Relaxed structures: amorphous Si56Y26Al18 oxynitride with 19% N

A learned potential made each cell by melting and quenching, and set its density. DFT then relaxed only the atoms.

A cell of the glass (Al5N9O40Si17Y8), relaxed in r2SCAN:
79
Lattice="10.1051 0 0 0 10.1051 0 0 0 10.1051" pbc="T T T"
O 2.324 8.046 0.016
Si 6.276 8.593 0.012
Si 3.466 2.02 0.148
O 5.08 2.167 0.347
N 6.736 4.419 0.273
N 7.783 1.772 0.641
O 2.75 0.689 0.726
Si 9.465 2.21 0.714
O 2.694 3.328 0.777
N 7.788 8.692 0.87
Si 2.547 4.955 1.049
O 5.149 9.146 0.982
Al 5.706 5.771 1.101
O 8.822 6.08 1.08
O 4.002 5.593 1.388
O 9.762 0.47 1.529
Al 7.993 0.247 1.649
Si 8.056 7.308 1.808
Y 3.223 8.947 1.908
O 10.025 2.901 2.086
O 1.368 5.197 2.064
O 6.6 6.722 2.377
O 1.257 8.267 2.933
Al 0.08 4.461 3.11
O 8.759 7.782 3.23
O 7.411 0.294 3.348
Y 0.807 1.266 3.267
O 8.391 4.242 3.586
O 2.7 0.418 3.76
O 4.47 8.79 3.832
Si 0.218 7.53 3.87
Y 6.478 8.314 4.143
O 1.084 3.407 4.179
O 0.153 5.953 4.244
O 5.831 4.613 4.369
Si 7.329 3.952 4.718
Si 7.861 0.921 4.83
Si 3.573 9.739 4.867
N 9.539 0.996 4.994
O 3.449 3.557 5.305
O 3.848 6.187 5.285
N 7.098 2.358 5.393
Si 4.568 4.762 5.397
O 0.152 8.118 5.433
Si 1.812 3.525 5.577
O 7.242 9.808 5.747
O 4.497 0.589 5.757
N 2.769 8.641 5.953
O 7.838 4.602 6.205
O 5.448 7.901 6.228
O 1.643 2.07 6.321
Si 0.17 1.257 6.495
Si 3.861 7.404 6.452
Y 9.593 6.173 6.625
O 1.253 4.573 6.669
Si 1.189 8.622 6.676
O 5.162 4.404 6.863
O 7.767 7.373 6.876
Y 4.723 2.185 7.031
Al 7.828 2.976 7.032
Al 6.799 8.795 7.06
O 9.44 2.421 7.344
N 0.578 10.02 7.405
Y 6.292 6.002 7.896
N 1.044 7.417 7.88
N 3.826 6.826 8.006
O 6.66 2.616 8.337
O 3.204 2.241 8.644
Y 1.201 3.426 8.637
O 8.439 5.539 8.558
O 6.382 9.284 8.647
Si 2.381 6.958 8.863
O 2.072 5.44 9.604
Y 0.768 9.626 9.641
O 0.454 1.69 9.691
O 6.061 6.96 9.897
Si 6.571 2.716 10.042
O 9.428 3.764 9.988
Si 8.354 4.977 10.055

A cell of the glass (Al6N10O40Si17Y8), relaxed in r2SCAN:
81
Lattice="10.1665 0 0 0 10.1665 0 0 0 10.1665" pbc="T T T"
Y 9.265 0.339 0.016
O 4.703 6.705 0.083
O 6.585 1.325 0.169
O 7.693 7.054 0.907
O 4.452 2.467 1.2
O 8.454 4.363 1.173
O 1.256 9.037 1.419
O 1.454 3.835 1.5
Al 4.699 7.27 1.712
O 8.272 9.586 1.667
O 5.563 8.812 1.93
Y 7.449 2.435 2.088
O 9.813 1.833 2.191
O 3.003 7.182 2.313
Si 0.886 2.849 2.626
Si 6.926 9.251 2.632
O 2.212 1.82 2.727
Y 7.613 5.944 2.666
Si 2.022 8.375 2.702
O 5.375 6.052 2.846
Al 4.051 2.681 2.893
O 5.737 2.999 3.284
O 3.037 9.502 3.307
Y 9.584 10.102 3.509
N 7.177 0.506 3.558
O 3.258 4.136 3.561
O 7.283 8.026 3.743
O 0.764 8.245 3.75
Si 2.613 0.729 3.931
O 9.407 5.95 3.999
N 0.63 3.703 4.1
N 7.893 3.801 4.066
Al 4.291 5.609 4.179
O 3.917 1.52 4.416
Si 9.317 4.444 4.632
O 1.286 0.593 4.793
Si 6.384 3.397 4.773
Si 2.142 4.273 4.825
N 2.497 5.921 5.15
O 4.663 7.303 5.238
Si 7.289 0.667 5.257
O 8.963 0.746 5.443
N 5.193 4.445 5.405
Al 6.435 7.851 5.369
Y 0.45 7.007 5.508
N 6.492 2.054 5.862
O 2.346 3.374 6.112
N 6.852 9.448 6.212
O 9.355 4.832 6.297
Si 3.316 7.013 6.268
N 7.132 6.521 6.383
Y 4.134 2.38 6.525
O 2.182 8.173 6.479
O 9.455 8.447 6.749
Y 0.686 0.045 6.783
Al 5.63 5.485 6.842
Si 8.072 5.438 7.242
Si 8.034 9.056 7.369
O 2.688 0.921 7.461
O 6.897 4.296 7.567
N 4.105 6.26 7.594
O 8.626 0.307 8.086
Y 7.156 2.166 8.103
O 4.999 2.315 8.627
O 7.439 8.235 8.643
N 8.562 5.739 8.861
Si 2.518 0.899 9.06
Si 3.563 6.254 9.223
O 1.224 10.023 9.18
O 8.804 2.787 9.38
O 2.252 7.195 9.356
O 0.502 4.554 9.51
O 1.927 2.306 9.607
O 3.108 4.705 9.648
Si 8.309 7.26 9.632
O 9.673 8.196 9.746
Si 9.085 4.354 9.824
O 3.828 0.423 9.888
Al 1.221 8.357 9.969
Si 4.971 1.612 10.119
Si 1.827 3.866 10.086

A cell of the glass (Al5N9O40Si17Y8), relaxed in r2SCAN:
79
Lattice="10.1051 0 0 0 10.1051 0 0 0 10.1051" pbc="T T T"
O 6.101 0.392 0.223
O 10.005 1.957 0.229
Al 2.375 5.242 0.438
Si 9.929 3.572 0.458
O 6.704 7.966 0.503
Si 5.401 9.089 0.594
O 1.009 9.495 0.821
Y 7.213 2.223 0.874
N 8.458 4.096 1.013
O 1.178 4.139 1.16
Y 3.575 2.825 1.55
N 3.714 5.111 1.592
Y 8.186 6.219 1.897
O 4.557 9.398 1.956
O 9.57 7.811 2.318
Si 0.646 8.95 2.31
O 5.661 2.568 2.403
O 7.159 0.665 2.992
N 2.149 8.425 3.056
Si 3.43 9.544 3.126
Si 4.096 5.185 3.201
N 0.001 0.069 3.312
O 2.69 1.018 3.331
O 5.71 5.096 3.392
O 6.958 7.277 3.602
Si 6.485 1.942 3.686
O 3.341 3.719 3.886
O 8.264 5.178 3.874
Si 0.979 1.188 3.967
O 0.538 2.76 4.001
Y 8.188 9.073 4.125
N 3.307 6.138 4.343
O 7.731 2.779 4.381
Si 6.813 5.835 4.361
Al 9.28 3.86 4.556
Si 2.77 7.711 4.553
N 4.083 8.937 4.585
Al 2.169 4.799 4.862
O 0.517 5.45 4.876
O 5.493 1.927 4.982
O 9.186 7.698 5.409
O 1.423 0.869 5.604
Y 3.438 2.142 5.632
Si 0.336 6.857 5.807
N 6.418 5.451 5.949
N 1.825 7.671 5.972
Si 5.033 9.124 6
N 6.678 9.447 6.046
O 9.134 3.67 6.34
O 2.028 3.855 6.341
Y 6.898 3.164 6.405
O 9.137 0.334 6.569
O 4.75 7.634 6.808
O 4.049 0.023 6.924
Si 0.559 0.672 7.019
Si 7.641 0.023 7.243
Si 5.768 6.362 7.165
Al 0.513 3.671 7.284
O 4.563 2.957 7.397
O 0.074 6.281 7.355
O 7 1.417 7.823
O 0.731 2.038 7.838
Y 2.727 8.16 8.017
O 6.925 6.933 8.133
O 4.911 5.445 8.22
O 1.21 9.811 8.191
O 8.041 9.226 8.586
Si 4.41 3.982 8.69
Y 4.693 1.034 8.786
Si 0.086 6.097 8.925
O 0.025 4.422 8.966
Si 7.639 7.817 9.222
O 2.93 4.159 9.251
O 4.375 8.815 9.472
O 1.53 6.543 9.557
O 8.951 6.886 9.69
O 5.278 3.104 9.798
Al 1.2 0.768 9.863
O 2.865 1.378 10.043

A cell of the glass (Al6N10O40Si17Y8), relaxed in r2SCAN:
81
Lattice="10.1665 0 0 0 10.1665 0 0 0 10.1665" pbc="T T T"
N 0.293 3.446 0.043
O 1.26 6.128 0.107
Si 3.81 9.681 0.239
Si 1.724 4.455 0.255
Y 9.081 6.51 0.587
O 10.124 0.595 0.699
O 5.223 3.456 0.715
O 0.44 8.332 0.917
Si 1.934 7.45 1.018
Si 0.257 2.198 1.299
O 6.199 7.882 1.304
N 2.56 4.537 1.743
O 7.418 5.546 1.73
O 4.021 10.132 1.815
Si 9.947 9.587 1.865
Y 7.304 3.164 1.998
Al 4.363 4.386 1.956
O 1.593 2.078 2.139
O 9.151 2.321 2.25
Si 6.343 6.597 2.328
O 8.477 9.093 2.268
O 4.813 6.068 2.386
O 0.036 5.563 2.483
O 6.493 1.01 2.557
N 2.252 7.144 2.637
Si 1.694 5.53 2.836
Si 4.949 0.594 3.023
O 5.564 3.788 3.168
O 0.646 9.805 3.179
Al 7.209 9.675 3.329
O 5.448 9.35 3.765
O 6.67 7.075 3.864
N 4.233 1.71 4.036
Y 1.945 1.431 4.119
Y 4.001 7.665 4.08
Al 9.838 5.288 4.239
N 1.512 4.976 4.431
O 8.63 4.058 4.517
Si 5.087 3.082 4.56
O 9.335 6.88 4.86
O 2.584 9.34 4.907
O 7.997 9.808 4.893
O 4.115 4.285 5.129
Y 0.2 8.93 5.159
Al 7.632 6.757 5.385
O 0.216 1.058 5.472
O 6.447 2.867 5.455
Si 2.542 4.397 5.646
Si 7.783 3.78 5.912
O 2.196 2.854 6.042
N 7.284 5.316 6.411
O 3.921 7.736 6.409
Si 3.01 9.104 6.503
Si 7.625 9.584 6.475
O 7.447 8.008 6.611
Si 9.733 1.478 6.889
O 2.552 5.36 6.914
O 6.43 0.258 7.108
N 8.795 2.906 7.118
O 1.492 8.737 7.104
O 8.999 10.124 7.223
N 3.699 0.247 7.278
Si 5.161 0.383 8.089
O 0.693 1.418 8.081
Y 2.729 2.27 8.11
Al 6.962 5.733 8.131
Y 3.739 6.278 8.344
O 5.631 4.557 8.523
O 5.102 1.998 8.61
Al 8.944 3.569 8.935
O 5.915 7.01 8.888
O 8.454 5.294 9.036
Y 1.012 9.643 9.071
O 2.832 4.227 9.267
Si 5.851 3.229 9.406
N 5.358 9.607 9.548
O 8.05 8.208 9.706
O 2.769 0.631 9.798
O 7.435 2.921 9.773
Si 6.445 8.252 9.86
N 2.973 8.191 10.096

A cell of the glass (Al5N9O40Si17Y8), relaxed in r2SCAN:
79
Lattice="10.1051 0 0 0 10.1051 0 0 0 10.1051" pbc="T T T"
O 5.822 2.08 0.017
O 8.766 4.811 0.033
O 7.573 7.074 0.499
O 3.773 3.648 0.646
Y 2.871 6.241 0.695
Si 9.418 3.534 0.922
O 4.954 6.947 0.852
O 0.855 7.473 0.94
O 0.667 0.047 0.96
Si 6.311 6.095 0.968
Si 4.179 9.645 1.081
O 3.652 1.041 1.309
O 8.139 2.78 1.441
O 2.942 8.688 1.588
Si 1.248 8.873 1.666
O 5.683 9.492 1.701
Si 3.654 2.556 1.917
Y 6.739 1.425 2.076
O 0.122 4.048 2.259
O 6.526 5.791 2.588
O 2.267 2.661 2.728
O 4.98 2.788 2.793
O 2.939 6.247 3.208
O 8.326 9.233 3.312
N 1.054 8.89 3.412
Si 0.914 3.257 3.463
Y 6.752 7.782 3.802
O 7.184 2.319 3.938
Al 2.556 7.819 4.012
N 10.086 1.977 4.213
Si 9.557 8.605 4.187
Y 6.254 4.382 4.254
O 3.966 8.861 4.332
O 9.071 7.091 4.494
Si 2.732 5.368 4.636
Al 0.954 0.502 4.72
N 1.422 4.308 4.683
Si 8.512 2.327 4.871
O 4.086 4.543 5.086
O 2.6 0.837 5.333
O 8.426 3.908 5.289
O 6.579 6.329 5.436
N 2.236 6.749 5.581
N 9.988 9.434 5.629
Si 3.811 9.844 5.622
O 5.105 0.774 5.841
Y 9.877 5.434 5.792
O 6.768 8.885 5.828
O 7.92 1.263 6.005
Si 6.654 0.307 6.364
Y 3.448 2.848 6.483
Al 7.006 7.245 6.926
N 3.404 8.918 6.989
Si 2.337 7.486 7.12
Si 9.793 9.052 7.25
O 0.722 7.73 7.521
O 1.955 3.038 7.834
O 0.108 4.847 7.831
O 8.425 8.276 7.801
O 7.77 5.854 7.918
O 6.551 0.415 7.972
O 4.699 3.337 8.128
O 5.747 7.771 8.088
O 0.095 0.104 8.259
O 7.66 3.169 8.312
Si 4.206 8.225 8.36
N 3.076 6.998 8.586
Si 0.96 3.811 8.813
Al 7.16 1.693 9.02
Si 7.552 4.626 8.957
Y 9.798 6.576 9.339
O 4.437 9.332 9.587
Si 5.055 3.483 9.679
Y 6.82 8.874 9.726
Al 9.932 0.881 9.794
N 0.169 2.676 9.838
O 1.394 5.009 9.869
O 8.126 0.576 10.044
N 6.16 4.776 9.958

A cell of the glass (Al6N9O40Si17Y7), relaxed in r2SCAN:
79
Lattice="10.0697 0 0 0 10.0697 0 0 0 10.0697" pbc="T T T"
O 8.978 8.793 0.087
O 9.869 5.619 0.245
O 3.551 5.248 0.294
Al 8.114 5.617 0.32
Si 0.17 2.345 0.462
Y 2.998 0.169 0.827
O 5.008 9.574 0.801
O 0.486 0.747 0.888
O 1.455 3.273 0.902
Al 3.217 3.598 0.947
Al 3.003 6.862 0.938
Si 9.431 9.629 1.404
O 9.09 2.874 1.55
O 8.086 0.458 1.893
O 4.357 7.391 2
Si 5.444 8.648 2.009
O 8.052 5.535 2.095
O 6.807 7.758 2.152
Y 0.2 4.971 2.45
O 6.613 2.736 2.491
Si 8.078 2.001 2.575
N 2.048 6.597 2.642
N 9.982 8.678 2.646
N 3.801 3.223 2.705
O 2.639 9.341 2.751
Si 6.92 6.311 2.993
Si 1.457 8.242 3.139
N 5.533 5.297 3.188
Si 5.441 3.577 3.314
Al 3.905 6.28 3.44
O 5.524 9.504 3.382
O 1.116 3.048 3.658
N 8.719 1.71 4.09
Si 2.74 2.956 4.066
Y 7.796 9.378 4.233
O 7.48 6.925 4.372
O 9.258 4.428 4.491
Si 9.787 2.875 4.663
O 3.034 1.566 4.805
O 1.617 8.431 4.812
Y 3.934 9.737 4.807
O 5.619 3.043 4.883
O 4.196 7.237 4.918
O 2.947 4.281 5.035
O 9.148 8.618 5.702
O 6.17 9.945 5.881
Si 0.541 8.081 5.998
Y 8.286 6.013 6.139
O 0.338 2.529 6.156
O 0.508 6.478 6.254
Si 5.869 3.11 6.504
Si 4.392 7.162 6.526
Al 3.053 4.273 6.767
O 6.454 4.588 6.888
O 3.65 8.583 7
O 5.844 7.091 7.177
N 7.018 2.075 7.287
O 3.588 5.912 7.252
Si 6.509 0.426 7.371
N 4.298 3.015 7.371
O 1.148 8.652 7.441
O 9.09 4.365 7.472
Si 0.259 3.285 7.59
O 1.621 4.16 7.814
O 8.87 7.18 8.075
Si 2.565 8.952 8.206
O 7.372 9.428 8.249
O 5.129 0.572 8.25
Si 4.004 1.697 8.43
Al 7.971 3.219 8.402
O 2.7 0.536 8.472
Y 0.797 6.358 8.509
Y 5.508 5.536 8.705
N 9.687 2.479 8.951
Si 7.997 8.164 9.018
O 7.214 4.321 9.569
O 7.056 6.966 9.724
N 2.529 8.063 9.654
O 3.772 2.243 9.966
